Relaxed crystal structures

Ce2CdN2Te2 (P42/nmc), relaxed in r2SCAN+rVV10:
{"group": "P4_2/nmc", "origin": 2, "cell": {"a": 4.058, "c": 19.724}, "sites": [["Ce", "4d", 0.25, 0.25, 0.0548], ["Cd", "2a", 0.75, 0.25, 0.75], ["N", "4c", 0.75, 0.25, 0.5006], ["Te", "4d", 0.25, 0.25, 0.3485]]}

Tl2Hg2CdTe4 (C2/c), relaxed in r2SCAN+rVV10:
{"group": "C2/c", "cell": {"a": 12.769, "b": 7.386, "c": 13.917, "beta": 117.23}, "sites": [["Tl", "8f", 0.3406, 0.9075, 0.4555], ["Hg", "8f", 0.9439, 0.8743, 0.3483], ["Cd", "4e", 0, 0.3593, 0.25], ["Te", "8f", 0.1856, 0.5939, 0.2673], ["Te", "8f", 0.1054, 0.1358, 0.436]]}

TlCuCdTe2 (I-4m2), relaxed in r2SCAN+rVV10:
{"group": "I-4m2", "cell": {"a": 4.299, "c": 15.083}, "sites": [["Tl", "2a", 0, 0, 0], ["Cu", "2c", 0, 0.5, 0.25], ["Cd", "2d", 0, 0.5, 0.75], ["Te", "4e", 0, 0, 0.3687]]}

Hg3CdTe4 (Amm2), relaxed in r2SCAN+rVV10:
{"group": "Amm2", "cell": {"a": 4.645, "b": 11.265, "c": 11.2}, "sites": [["Cd", "2a", 0, 0, 0.162], ["Hg", "2a", 0, 0, 0.8053], ["Hg", "4e", 0.5, 0.179, 0.484], ["Te", "4d", 0, 0.1833, -0.015], ["Te", "2b", 0.5, 0, 0.3008], ["Te", "2b", 0.5, 0, 0.6675]]}

Tl2HgCd2Te4 (C2/c), relaxed in r2SCAN+rVV10:
{"group": "C2/c", "cell": {"a": 12.832, "b": 7.466, "c": 13.664, "beta": 117.08}, "sites": [["Tl", "8f", 0.35, 0.9245, 0.4658], ["Cd", "8f", 0.8937, 0.9171, 0.3601], ["Hg", "4e", 0, 0.3678, 0.25], ["Te", "8f", 0.1781, 0.6138, 0.2735], ["Te", "8f", 0.0991, 0.1148, 0.4239]]}

Tl2Hg2CdTe4 (Cc), relaxed in PBEsol:
{"group": "Cc", "cell": {"a": 12.689, "b": 7.451, "c": 13.539, "beta": 117.91}, "sites": [["Tl", "4a", 0.35, 0.9225, 0.465], ["Tl", "4a", 0.6462, 0.9247, 0.038], ["Cd", "4a", 0.9031, 0.9047, 0.3604], ["Hg", "4a", 0.0893, 0.8997, 0.1481], ["Hg", "4a", -0.0042, 0.3649, 0.255], ["Te", "4a", 0.1824, 0.6059, 0.2831], ["Te", "4a", 0.8139, 0.61, 0.2218], ["Te", "4a", 0.1036, 0.1202, 0.4322], ["Te", "4a", 0.8939, 0.121, 0.0719]]}

Tl2Hg2CdTe4 (C2), relaxed in PBEsol:
{"group": "C2", "cell": {"a": 12.696, "b": 7.409, "c": 13.63, "beta": 118.2}, "sites": [["Tl", "4c", 0.3581, 0.923, 0.2172], ["Tl", "4c", 0.6583, 0.0827, 0.2922], ["Hg", "2a", 0, 0.3799, 0], ["Hg", "2b", 0, 0.6579, 0.5], ["Hg", "4c", 0.9355, 0.8761, 0.0983], ["Cd", "4c", 0.1045, 0.0828, 0.3896], ["Te", "4c", 0.1935, 0.5978, 0.0282], ["Te", "4c", 0.1107, 0.1274, 0.1795], ["Te", "4c", 0.8259, 0.3909, 0.4776], ["Te", "4c", 0.8968, 0.88, 0.3118]]}

Tl2Hg2CdTe4 (Cc), relaxed in r2SCAN+rVV10:
{"group": "Cc", "cell": {"a": 12.749, "b": 7.464, "c": 13.688, "beta": 117.19}, "sites": [["Tl", "4a", 0.35, 0.9128, 0.465], ["Tl", "4a", 0.6491, 0.9211, 0.0365], ["Cd", "4a", 0.9063, 0.9068, 0.3646], ["Hg", "4a", 0.0931, 0.9118, 0.159], ["Hg", "4a", -0.0015, 0.3651, 0.2595], ["Te", "4a", 0.1825, 0.6015, 0.2736], ["Te", "4a", 0.819, 0.6123, 0.2267], ["Te", "4a", 0.1049, 0.1212, 0.4327], ["Te", "4a", 0.8977, 0.1243, 0.0741]]}
